Relaxed structures from a DFT study of SiHMe3 adsorbed on bare TiN(100)

They can include metastable forms and reference structures, such as a clean host or a free molecule. Learned potentials proposed many of the starting structures, and made any amorphous part.

A slab (C3H10N52SiTi52), relaxed in r2SCAN+rVV10 with the first 52 atoms held:
118
Lattice="10.77 0 0 0 10.77 0 0 0 27" pbc="T T F"
N 0 0 5
Ti 2.071 0.414 5
N 4.142 0.828 5
Ti 6.213 1.243 5
N 8.285 1.657 5
Ti 10.356 2.071 5
N 1.657 2.485 5
Ti 3.728 2.9 5
N 5.799 3.314 5
Ti 7.87 3.728 5
N 9.941 4.142 5
Ti 1.243 4.557 5
N 3.314 4.971 5
Ti 5.385 5.385 5
N 7.456 5.799 5
Ti 9.527 6.213 5
N 0.828 6.628 5
Ti 2.9 7.042 5
N 4.971 7.456 5
Ti 7.042 7.87 5
N 9.113 8.285 5
Ti 0.414 8.699 5
N 2.485 9.113 5
Ti 4.557 9.527 5
N 6.628 9.941 5
Ti 8.699 10.356 5
Ti 0 0 7.112
N 2.071 0.414 7.112
Ti 4.142 0.828 7.112
N 6.213 1.243 7.112
Ti 8.285 1.657 7.112
N 10.356 2.071 7.112
Ti 1.657 2.485 7.112
N 3.728 2.9 7.112
Ti 5.799 3.314 7.112
N 7.87 3.728 7.112
Ti 9.941 4.142 7.112
N 1.243 4.557 7.112
Ti 3.314 4.971 7.112
N 5.385 5.385 7.112
Ti 7.456 5.799 7.112
N 9.527 6.213 7.112
Ti 0.828 6.628 7.112
N 2.9 7.042 7.112
Ti 4.971 7.456 7.112
N 7.042 7.87 7.112
Ti 9.113 8.285 7.112
N 0.414 8.699 7.112
Ti 2.485 9.113 7.112
N 4.557 9.527 7.112
Ti 6.628 9.941 7.112
N 8.699 10.356 7.112
Ti 2.071 0.413 9.22
N 4.143 0.828 9.238
Ti 6.214 1.244 9.22
N 8.285 1.655 9.239
Ti 10.356 2.069 9.217
N 1.656 2.486 9.239
Ti 3.728 2.9 9.221
N 5.8 3.314 9.239
Ti 7.869 3.733 9.223
N 9.941 4.144 9.236
Ti 1.242 4.559 9.224
N 3.314 4.971 9.239
Ti 5.387 5.386 9.223
N 7.456 5.801 9.237
Ti 9.525 6.225 9.235
N 0.827 6.628 9.237
Ti 2.895 7.041 9.221
N 4.972 7.457 9.24
Ti 7.053 7.87 9.231
N 9.113 8.285 9.232
Ti 0.404 8.694 9.231
N 2.484 9.112 9.239
Ti 4.559 9.527 9.219
N 6.629 9.941 9.24
Ti 8.701 10.344 9.229
N 0 10.768 9.24
Ti 0.001 0.003 11.23
Ti 4.142 0.828 11.229
Ti 8.285 1.656 11.228
Ti 1.657 2.485 11.229
Ti 5.8 3.312 11.23
Ti 9.942 4.136 11.221
Ti 3.316 4.971 11.23
Ti 7.451 5.797 11.236
Ti 0.834 6.627 11.235
Ti 4.968 7.458 11.228
Ti 2.487 9.114 11.227
Ti 6.625 9.944 11.23
Ti 9.113 8.284 11.269
N 2.073 0.415 11.384
N 6.213 1.243 11.384
N 10.357 2.071 11.383
N 3.728 2.899 11.383
N 7.871 3.725 11.385
N 1.243 4.553 11.385
N 5.383 5.384 11.386
N 9.529 6.205 11.372
N 2.901 7.042 11.386
N 7.032 7.869 11.377
N 0.423 8.702 11.377
N 4.556 9.528 11.384
N 8.697 10.366 11.376
H 9.094 8.394 13.335
H 8.197 5.311 13.724
H 0.331 5.889 13.724
H 6.993 6.556 14.131
H 0.967 7.5 14.135
C 7.953 6.12 14.422
C 0.247 6.729 14.424
Si 9.285 7.429 14.473
H 7.818 5.658 15.405
H 0.546 6.352 15.406
C 9.069 8.512 15.981
H 8.079 8.974 15.995
H 9.811 9.313 15.999
H 9.18 7.93 16.899

A slab (C3H10N52SiTi52), relaxed in r2SCAN+rVV10 with the first 52 atoms held:
118
Lattice="10.77 0 0 0 10.77 0 0 0 27" pbc="T T F"
N 0 0 5
Ti 2.071 0.414 5
N 4.142 0.828 5
Ti 6.213 1.243 5
N 8.285 1.657 5
Ti 10.356 2.071 5
N 1.657 2.485 5
Ti 3.728 2.9 5
N 5.799 3.314 5
Ti 7.87 3.728 5
N 9.941 4.142 5
Ti 1.243 4.557 5
N 3.314 4.971 5
Ti 5.385 5.385 5
N 7.456 5.799 5
Ti 9.527 6.213 5
N 0.828 6.628 5
Ti 2.9 7.042 5
N 4.971 7.456 5
Ti 7.042 7.87 5
N 9.113 8.285 5
Ti 0.414 8.699 5
N 2.485 9.113 5
Ti 4.557 9.527 5
N 6.628 9.941 5
Ti 8.699 10.356 5
Ti 0 0 7.112
N 2.071 0.414 7.112
Ti 4.142 0.828 7.112
N 6.213 1.243 7.112
Ti 8.285 1.657 7.112
N 10.356 2.071 7.112
Ti 1.657 2.485 7.112
N 3.728 2.9 7.112
Ti 5.799 3.314 7.112
N 7.87 3.728 7.112
Ti 9.941 4.142 7.112
N 1.243 4.557 7.112
Ti 3.314 4.971 7.112
N 5.385 5.385 7.112
Ti 7.456 5.799 7.112
N 9.527 6.213 7.112
Ti 0.828 6.628 7.112
N 2.9 7.042 7.112
Ti 4.971 7.456 7.112
N 7.042 7.87 7.112
Ti 9.113 8.285 7.112
N 0.414 8.699 7.112
Ti 2.485 9.113 7.112
N 4.557 9.527 7.112
Ti 6.628 9.941 7.112
N 8.699 10.356 7.112
Ti 2.07 0.413 9.224
N 4.142 0.828 9.239
Ti 6.214 1.24 9.224
N 8.285 1.655 9.236
Ti 10.357 2.066 9.223
N 1.657 2.485 9.239
Ti 3.728 2.899 9.221
N 5.8 3.314 9.239
Ti 7.87 3.731 9.217
N 9.941 4.144 9.239
Ti 1.242 4.556 9.22
N 3.314 4.971 9.238
Ti 5.385 5.386 9.22
N 7.456 5.801 9.24
Ti 9.525 6.225 9.229
N 0.827 6.629 9.24
Ti 2.897 7.042 9.219
N 4.972 7.457 9.239
Ti 7.052 7.875 9.231
N 9.113 8.284 9.232
Ti 0.403 8.7 9.231
N 2.484 9.113 9.24
Ti 4.561 9.528 9.221
N 6.629 9.941 9.237
Ti 8.701 10.344 9.235
N 0 10.769 9.237
Ti 0.005 0.002 11.236
Ti 4.14 0.828 11.23
Ti 8.284 1.664 11.222
Ti 1.656 2.487 11.23
Ti 5.799 3.314 11.229
Ti 9.941 4.143 11.228
Ti 3.314 4.971 11.229
Ti 7.455 5.796 11.23
Ti 0.831 6.626 11.23
Ti 4.969 7.455 11.227
Ti 2.489 9.111 11.228
Ti 6.622 9.942 11.235
Ti 9.113 8.285 11.269
N 2.074 0.415 11.386
N 6.213 1.246 11.385
N 10.355 2.074 11.385
N 3.728 2.9 11.384
N 7.87 3.729 11.384
N 1.243 4.556 11.384
N 5.383 5.384 11.384
N 9.53 6.204 11.376
N 2.9 7.041 11.384
N 7.033 7.868 11.377
N 0.424 8.7 11.377
N 4.555 9.527 11.386
N 8.697 10.364 11.372
H 9.132 8.179 13.337
H 10.029 0.495 13.722
H 7.126 10.678 13.731
H 0.468 10.019 14.114
H 6.493 9.071 14.16
C 7.217 9.844 14.436
C 10.28 10.455 14.415
Si 8.949 9.144 14.474
H 10.425 0.144 15.397
H 6.927 10.229 15.418
H 8.438 7.258 16.004
H 10.168 7.607 15.992
C 9.176 8.063 15.982
H 9.065 8.644 16.901

A slab (C3H10N52SiTi52), relaxed in r2SCAN+rVV10 with the first 52 atoms held:
118
Lattice="10.77 0 0 0 10.77 0 0 0 27" pbc="T T F"
N 0 0 5
Ti 2.071 0.414 5
N 4.142 0.828 5
Ti 6.213 1.243 5
N 8.285 1.657 5
Ti 10.356 2.071 5
N 1.657 2.485 5
Ti 3.728 2.9 5
N 5.799 3.314 5
Ti 7.87 3.728 5
N 9.941 4.142 5
Ti 1.243 4.557 5
N 3.314 4.971 5
Ti 5.385 5.385 5
N 7.456 5.799 5
Ti 9.527 6.213 5
N 0.828 6.628 5
Ti 2.9 7.042 5
N 4.971 7.456 5
Ti 7.042 7.87 5
N 9.113 8.285 5
Ti 0.414 8.699 5
N 2.485 9.113 5
Ti 4.557 9.527 5
N 6.628 9.941 5
Ti 8.699 10.356 5
Ti 0 0 7.112
N 2.071 0.414 7.112
Ti 4.142 0.828 7.112
N 6.213 1.243 7.112
Ti 8.285 1.657 7.112
N 10.356 2.071 7.112
Ti 1.657 2.485 7.112
N 3.728 2.9 7.112
Ti 5.799 3.314 7.112
N 7.87 3.728 7.112
Ti 9.941 4.142 7.112
N 1.243 4.557 7.112
Ti 3.314 4.971 7.112
N 5.385 5.385 7.112
Ti 7.456 5.799 7.112
N 9.527 6.213 7.112
Ti 0.828 6.628 7.112
N 2.9 7.042 7.112
Ti 4.971 7.456 7.112
N 7.042 7.87 7.112
Ti 9.113 8.285 7.112
N 0.414 8.699 7.112
Ti 2.485 9.113 7.112
N 4.557 9.527 7.112
Ti 6.628 9.941 7.112
N 8.699 10.356 7.112
N 0 -0.001 9.238
Ti 2.071 0.414 9.221
N 4.143 0.827 9.239
Ti 6.213 1.242 9.218
N 8.284 1.658 9.239
Ti 10.355 2.071 9.221
N 1.657 2.486 9.239
Ti 3.728 2.901 9.22
N 5.799 3.315 9.238
Ti 7.869 3.734 9.226
N 9.941 4.143 9.238
Ti 1.241 4.557 9.22
N 3.315 4.971 9.238
Ti 5.389 5.392 9.233
N 7.455 5.8 9.238
Ti 9.521 6.213 9.224
N 0.829 6.628 9.24
Ti 2.907 7.043 9.225
N 4.972 7.456 9.238
Ti 7.037 7.864 9.233
N 9.112 8.284 9.239
Ti 0.416 8.698 9.22
N 2.486 9.113 9.239
Ti 4.558 9.522 9.225
N 6.628 9.94 9.239
Ti 8.699 10.354 9.219
Ti -0.001 0 11.229
Ti 4.142 0.827 11.23
Ti 8.285 1.656 11.229
Ti 1.657 2.484 11.23
Ti 5.795 3.309 11.226
Ti 9.945 4.141 11.229
Ti 3.31 4.966 11.226
Ti 7.46 5.799 11.249
Ti 0.827 6.627 11.229
Ti 4.97 7.46 11.25
Ti 9.116 8.288 11.228
Ti 2.483 9.115 11.229
Ti 6.63 9.945 11.228
N 2.071 0.414 11.383
N 6.214 1.242 11.383
N 10.356 2.071 11.383
N 3.727 2.898 11.384
N 7.872 3.721 11.375
N 1.242 4.555 11.383
N 5.382 5.38 11.383
N 9.532 6.214 11.378
N 2.893 7.04 11.375
N 7.046 7.876 11.385
N 0.414 8.7 11.383
N 4.555 9.532 11.378
N 8.7 10.357 11.383
H 7.317 4.925 13.529
H 4.229 6.973 13.528
H 7.867 6.595 13.873
H 5.558 8.126 13.866
H 4.561 4.129 14.21
C 7.451 5.683 14.312
C 4.877 7.393 14.31
H 8.204 5.277 14.991
H 4.213 7.935 14.987
C 4.787 4.465 15.229
Si 5.821 6.022 15.177
H 5.307 3.651 15.738
H 3.837 4.627 15.742
H 6.117 6.47 16.568

A slab (C3H10N52SiTi52), relaxed in rev-vdW-DF2 with the first 52 atoms held:
118
Lattice="10.7851 0 0 0 10.7851 0 0 0 27.0378" pbc="T T F"
N 0 0 5.007
Ti 2.074 0.415 5.007
N 4.148 0.829 5.007
Ti 6.222 1.245 5.007
N 8.297 1.659 5.007
Ti 10.37 2.074 5.007
N 1.659 2.489 5.007
Ti 3.733 2.904 5.007
N 5.807 3.319 5.007
Ti 7.881 3.733 5.007
N 9.955 4.148 5.007
Ti 1.245 4.563 5.007
N 3.319 4.978 5.007
Ti 5.393 5.393 5.007
N 7.466 5.807 5.007
Ti 9.54 6.222 5.007
N 0.829 6.637 5.007
Ti 2.904 7.052 5.007
N 4.978 7.466 5.007
Ti 7.052 7.881 5.007
N 9.126 8.297 5.007
Ti 0.415 8.711 5.007
N 2.489 9.126 5.007
Ti 4.563 9.54 5.007
N 6.637 9.955 5.007
Ti 8.711 10.37 5.007
Ti 0 0 7.122
N 2.074 0.415 7.122
Ti 4.148 0.829 7.122
N 6.222 1.245 7.122
Ti 8.297 1.659 7.122
N 10.37 2.074 7.122
Ti 1.659 2.489 7.122
N 3.733 2.904 7.122
Ti 5.807 3.319 7.122
N 7.881 3.733 7.122
Ti 9.955 4.148 7.122
N 1.245 4.563 7.122
Ti 3.319 4.978 7.122
N 5.393 5.393 7.122
Ti 7.466 5.807 7.122
N 9.54 6.222 7.122
Ti 0.829 6.637 7.122
N 2.904 7.052 7.122
Ti 4.978 7.466 7.122
N 7.052 7.881 7.122
Ti 9.126 8.297 7.122
N 0.415 8.711 7.122
Ti 2.489 9.126 7.122
N 4.563 9.54 7.122
Ti 6.637 9.955 7.122
N 8.711 10.37 7.122
Ti 2.074 0.414 9.23
Ti 6.223 1.245 9.229
Ti 10.37 2.072 9.227
Ti 3.733 2.904 9.23
Ti 7.881 3.737 9.231
Ti 1.244 4.565 9.232
Ti 5.393 5.393 9.232
N 7.467 5.809 9.25
Ti 9.539 6.233 9.243
N 0.829 6.637 9.249
Ti 2.9 7.051 9.23
Ti 7.063 7.882 9.239
N 9.126 8.296 9.244
Ti 0.405 8.707 9.239
Ti 4.566 9.541 9.228
Ti 8.713 10.359 9.238
N 4.148 0.829 9.252
N 8.297 1.658 9.253
N 1.659 2.489 9.252
N 5.808 3.319 9.252
N 9.955 4.15 9.25
N 3.319 4.978 9.253
N 4.979 7.467 9.253
N 2.488 9.125 9.252
N 6.638 9.955 9.254
N 0 10.784 9.254
Ti 0.001 0.003 11.245
Ti 4.147 0.829 11.244
Ti 8.296 1.659 11.244
Ti 1.66 2.489 11.244
Ti 5.808 3.317 11.245
Ti 9.956 4.143 11.238
Ti 3.321 4.978 11.245
Ti 7.462 5.805 11.245
Ti 0.835 6.637 11.246
Ti 4.975 7.468 11.243
Ti 2.491 9.127 11.242
Ti 6.635 9.958 11.245
Ti 9.126 8.295 11.281
N 2.075 0.416 11.398
N 6.221 1.245 11.398
N 10.371 2.074 11.398
N 3.734 2.903 11.398
N 7.882 3.732 11.4
N 1.245 4.561 11.4
N 5.391 5.392 11.399
N 9.542 6.215 11.39
N 2.905 7.052 11.399
N 7.043 7.879 11.393
N 0.424 8.714 11.391
N 4.563 9.542 11.398
N 8.709 10.38 11.391
H 9.108 8.418 13.355
H 8.203 5.393 13.849
H 0.354 5.981 13.803
H 6.999 6.621 14.35
H 1.004 7.587 14.26
C 0.266 6.812 14.523
C 7.989 6.194 14.577
Si 9.314 7.522 14.556
H 0.544 6.409 15.51
H 7.928 5.717 15.569
C 9.106 8.697 16.006
H 8.104 9.152 16.004
H 9.845 9.511 15.963
H 9.237 8.171 16.965

A slab (C3H10N52SiTi52), relaxed in vdW-DF2 with the first 52 atoms held:
118
Lattice="11.0371 0 0 0 11.0371 0 0 0 27.6696" pbc="T T F"
N 0 0 5.124
Ti 2.122 0.424 5.124
N 4.245 0.849 5.124
Ti 6.367 1.274 5.124
N 8.491 1.698 5.124
Ti 10.613 2.122 5.124
N 1.698 2.547 5.124
Ti 3.821 2.972 5.124
N 5.943 3.396 5.124
Ti 8.065 3.821 5.124
N 10.188 4.245 5.124
Ti 1.274 4.67 5.124
N 3.396 5.094 5.124
Ti 5.519 5.519 5.124
N 7.641 5.943 5.124
Ti 9.763 6.367 5.124
N 0.849 6.792 5.124
Ti 2.972 7.217 5.124
N 5.094 7.641 5.124
Ti 7.217 8.065 5.124
N 9.339 8.491 5.124
Ti 0.424 8.915 5.124
N 2.547 9.339 5.124
Ti 4.67 9.763 5.124
N 6.792 10.188 5.124
Ti 8.915 10.613 5.124
Ti 0 0 7.288
N 2.122 0.424 7.288
Ti 4.245 0.849 7.288
N 6.367 1.274 7.288
Ti 8.491 1.698 7.288
N 10.613 2.122 7.288
Ti 1.698 2.547 7.288
N 3.821 2.972 7.288
Ti 5.943 3.396 7.288
N 8.065 3.821 7.288
Ti 10.188 4.245 7.288
N 1.274 4.67 7.288
Ti 3.396 5.094 7.288
N 5.519 5.519 7.288
Ti 7.641 5.943 7.288
N 9.763 6.367 7.288
Ti 0.849 6.792 7.288
N 2.972 7.217 7.288
Ti 5.094 7.641 7.288
N 7.217 8.065 7.288
Ti 9.339 8.491 7.288
N 0.424 8.915 7.288
Ti 2.547 9.339 7.288
N 4.67 9.763 7.288
Ti 6.792 10.188 7.288
N 8.915 10.613 7.288
Ti 2.123 0.424 9.448
Ti 6.368 1.274 9.447
Ti 10.613 2.12 9.445
Ti 3.82 2.971 9.448
Ti 8.065 3.824 9.448
Ti 1.273 4.67 9.449
Ti 5.518 5.519 9.449
Ti 2.968 7.216 9.447
Ti 4.673 9.764 9.446
N 0 -0.001 9.481
N 4.245 0.848 9.479
N 8.491 1.696 9.481
N 1.697 2.547 9.48
N 5.944 3.396 9.479
N 10.187 4.247 9.479
N 3.396 5.095 9.48
N 7.641 5.944 9.476
Ti 9.761 6.381 9.463
N 0.848 6.792 9.476
N 5.096 7.642 9.481
Ti 7.23 8.067 9.46
N 9.339 8.49 9.471
Ti 0.411 8.912 9.46
N 2.546 9.338 9.48
N 6.793 10.188 9.481
Ti 8.917 10.599 9.459
Ti 0.003 0.006 11.515
Ti 4.243 0.848 11.515
Ti 8.491 1.697 11.515
Ti 1.698 2.549 11.515
Ti 5.944 3.392 11.515
Ti 10.187 4.241 11.511
Ti 3.4 5.094 11.515
Ti 7.634 5.938 11.511
Ti 0.857 6.789 11.511
Ti 5.092 7.643 11.514
Ti 2.548 9.34 11.513
Ti 6.787 10.192 11.515
N 7.207 8.063 11.65
Ti 9.339 8.491 11.556
N 0.434 8.916 11.649
N 8.912 10.623 11.648
N 2.124 0.426 11.654
N 6.367 1.274 11.653
N 10.614 2.123 11.654
N 3.821 2.971 11.653
N 8.065 3.82 11.656
N 1.274 4.668 11.655
N 5.518 5.518 11.654
N 9.765 6.359 11.651
N 2.972 7.216 11.654
N 4.669 9.765 11.654
H 9.328 8.549 13.704
H 0.318 6.313 14.418
H 8.348 5.714 14.458
H 0.949 7.903 14.885
H 7.168 6.934 14.968
Si 9.489 7.867 15.028
C 0.196 7.145 15.119
C 8.164 6.527 15.168
H 0.409 6.76 16.121
H 8.153 6.089 16.17
H 8.245 9.677 16.222
H 9.977 10.025 16.189
C 9.238 9.229 16.314
H 9.337 8.837 17.33
